Relaxed surfaces of GeAu4Mg5 (C2/m)

Miller indices refer to the conventional cell with roughly a = 13.9 Å, b = 4.6 Å, c = 5.7 Å, beta = 105.8°. A slab's termination, or an adsorbate's site, needn't be the most stable one. Unless it was free, the lattice is the bulk crystal's, which may come from another functional.

A (010) slab (20 Au, 5 Ge and 25 Mg atoms), relaxed in r2SCAN:
50
Lattice="5.699 0 0 1.5729 13.5432 0 0 0 23.4995" pbc="T T F"
Ge 0 0 6.968
Mg 2.849 0 7.085
Mg 0.924 2.701 7.124
Mg 4.716 5.418 7.057
Mg 2.556 8.126 7.057
Mg 6.347 10.843 7.124
Au 3.735 2.775 7.296
Au 1.87 5.384 7.321
Au 5.402 8.159 7.321
Au 3.537 10.768 7.296
Au 1.954 1.325 9.437
Mg 4.783 1.326 9.397
Au 5.652 4.036 9.429
Ge 3.636 6.772 9.375
Au 1.62 9.507 9.429
Mg 2.489 12.217 9.397
Au 5.318 12.218 9.437
Mg 2.788 4.026 9.531
Mg 0.786 6.772 9.457
Mg 4.484 9.517 9.531
Ge 0 0 11.75
Mg 2.849 0 11.75
Mg 0.962 2.696 11.75
Au 3.857 2.691 11.75
Au 1.687 5.404 11.75
Mg 4.609 5.414 11.75
Mg 2.663 8.129 11.75
Au 5.585 8.14 11.75
Mg 6.31 10.847 11.75
Au 3.414 10.852 11.75
Mg 2.788 4.026 13.969
Mg 0.786 6.772 14.043
Mg 4.484 9.517 13.969
Au 1.954 1.325 14.063
Mg 4.783 1.326 14.103
Au 5.652 4.036 14.071
Ge 3.636 6.772 14.125
Au 1.62 9.507 14.071
Mg 2.489 12.217 14.103
Au 5.318 12.218 14.063
Au 3.735 2.775 16.203
Au 1.87 5.384 16.179
Au 5.402 8.159 16.179
Au 3.537 10.768 16.203
Mg 2.849 0 16.415
Mg 0.924 2.701 16.375
Mg 4.716 5.418 16.442
Mg 2.556 8.126 16.442
Mg 6.347 10.843 16.375
Ge 0 0 16.531

A (101) slab (20 Au, 5 Ge and 25 Mg atoms), relaxed in r2SCAN:
50
Lattice="4.5898 0 0 0 16.7317 0 0 0 23.5768" pbc="T T F"
Ge 0 3.289 7.008
Mg 2.295 11.678 7.049
Mg 2.295 8.339 7.125
Mg 2.295 15.084 7.087
Mg 2.295 1.694 7.17
Mg 2.295 4.977 7.161
Au 0 6.703 7.333
Au 0 10.05 7.299
Au 0 13.365 7.296
Au 0 16.725 7.334
Au 2.295 6.625 9.446
Au 2.295 10.022 9.408
Ge 2.295 13.376 9.365
Au 2.295 0.043 9.453
Mg 0 1.738 9.498
Mg 0 4.953 9.489
Mg 0 8.36 9.483
Mg 0 11.701 9.495
Mg 0 15.056 9.506
Au 2.295 3.352 9.557
Mg 2.295 8.4 11.748
Au 0 10.077 11.706
Au 0 16.729 11.677
Mg 2.295 1.661 11.805
Mg 2.295 4.986 11.828
Ge 0 6.693 11.788
Mg 2.295 11.725 11.772
Mg 2.295 15.059 11.788
Au 0 3.31 11.871
Au 0 13.389 11.9
Au 2.295 10.034 14.02
Mg 0 1.685 14.082
Mg 0 5.026 14.094
Au 2.295 6.761 14.131
Mg 0 8.433 14.088
Mg 0 11.648 14.079
Au 2.295 13.343 14.124
Mg 0 15.061 14.07
Ge 2.295 0.01 14.212
Au 2.295 3.364 14.168
Au 0 6.683 16.244
Au 0 13.392 16.243
Au 0 0.021 16.28
Au 0 3.336 16.277
Mg 2.295 8.409 16.415
Mg 2.295 11.692 16.406
Mg 2.295 1.708 16.528
Mg 2.295 5.047 16.451
Mg 2.295 15.033 16.489
Ge 0 10.097 16.569

A (31-2) slab (20 Au, 5 Ge and 25 Mg atoms), relaxed in r2SCAN:
50
Lattice="8.0213 0 0 2.8118 9.4659 0 0 0 23.7197" pbc="T T F"
Ge 10.716 9.336 7.016
Mg 8.019 2.74 7.137
Mg 5.316 4.634 7.08
Mg 2.598 0.834 7.214
Mg 2.66 6.492 7.181
Mg 8.045 8.408 7.162
Au 5.249 1.826 7.322
Au 2.666 3.652 7.341
Au 7.996 5.572 7.31
Au 5.408 7.441 7.34
Mg 6.665 0.828 9.483
Ge 6.652 3.711 9.472
Mg 9.372 4.659 9.548
Au 4.039 5.588 9.478
Au 9.396 7.485 9.524
Mg 4.038 8.462 9.482
Au 6.791 9.381 9.525
Au 1.322 1.835 9.565
Mg 3.97 2.747 9.584
Mg 6.747 6.547 9.556
Mg 2.636 0.852 11.846
Au 5.322 1.719 11.848
Mg 2.685 6.525 11.834
Au 10.757 9.373 11.806
Mg 8 2.724 11.86
Au 2.656 3.729 11.872
Mg 5.342 4.595 11.874
Au 8.054 5.539 11.914
Ge 5.395 7.456 11.86
Mg 8.105 8.388 11.886
Mg 4.008 2.7 14.136
Mg 6.628 0.788 14.171
Ge 1.326 1.737 14.248
Au 6.656 3.612 14.154
Mg 9.335 4.619 14.236
Au 3.999 5.532 14.195
Mg 6.753 6.451 14.237
Au 9.416 7.428 14.195
Mg 4.043 8.366 14.164
Au 6.751 9.325 14.241
Au 5.312 1.795 16.379
Au 2.729 3.621 16.398
Au 5.382 7.472 16.379
Au 2.794 9.341 16.409
Mg 5.38 4.613 16.506
Mg 8.131 8.421 16.539
Mg 2.663 0.813 16.639
Mg 7.981 2.707 16.582
Mg 2.745 6.505 16.558
Ge 8.095 5.577 16.704

A (510) slab (20 Au, 5 Ge and 25 Mg atoms), relaxed in r2SCAN:
50
Lattice="5.699 0 0 -2.063 13.3235 0 0 0 23.709" pbc="T T F"
Mg 0.699 5.477 6.99
Ge 1.907 11.025 7.035
Mg 2.515 8.214 7.134
Mg -0.976 10.754 7.103
Mg 2.602 0.245 7.229
Mg 4.611 2.802 7.167
Au 5.483 0.003 7.314
Au 1.763 2.945 7.281
Au 3.543 5.532 7.268
Au -0.377 8.009 7.433
Mg 0.725 1.595 9.439
Au 3.552 9.623 9.434
Au 3.613 1.561 9.494
Mg 2.616 4.225 9.542
Au -0.246 4.327 9.467
Ge 1.371 6.825 9.469
Mg 0.69 9.619 9.477
Mg 4.222 6.877 9.642
Au -0.498 12.226 9.577
Mg 2.371 12.193 9.609
Au 5.441 0.321 11.728
Mg 2.608 0.259 11.802
Au -0.347 8.323 11.775
Mg 2.493 8.267 11.821
Ge 1.573 2.93 11.854
Mg 4.422 2.93 11.854
Mg 0.538 5.602 11.907
Mg -1.41 10.917 11.888
Au 1.43 10.862 11.934
Au 3.404 5.54 11.981
Au 1.58 6.958 14.132
Mg 4.41 6.992 14.1
Mg 2.56 12.307 14.067
Au 3.391 1.534 14.242
Mg 0.53 1.636 14.167
Au -0.468 4.3 14.215
Mg 0.393 9.565 14.232
Ge -0.289 12.359 14.24
Mg 2.421 4.266 14.27
Au 3.23 9.562 14.275
Au 1.46 11.176 16.276
Au 5.302 0.328 16.441
Au 1.383 2.915 16.428
Au 3.361 5.858 16.395
Mg 4.234 3.059 16.542
Mg 0.544 5.616 16.48
Mg 2.059 8.431 16.606
Mg -1.432 10.971 16.575
Mg 2.447 0.383 16.719
Ge -0.825 8.16 16.674
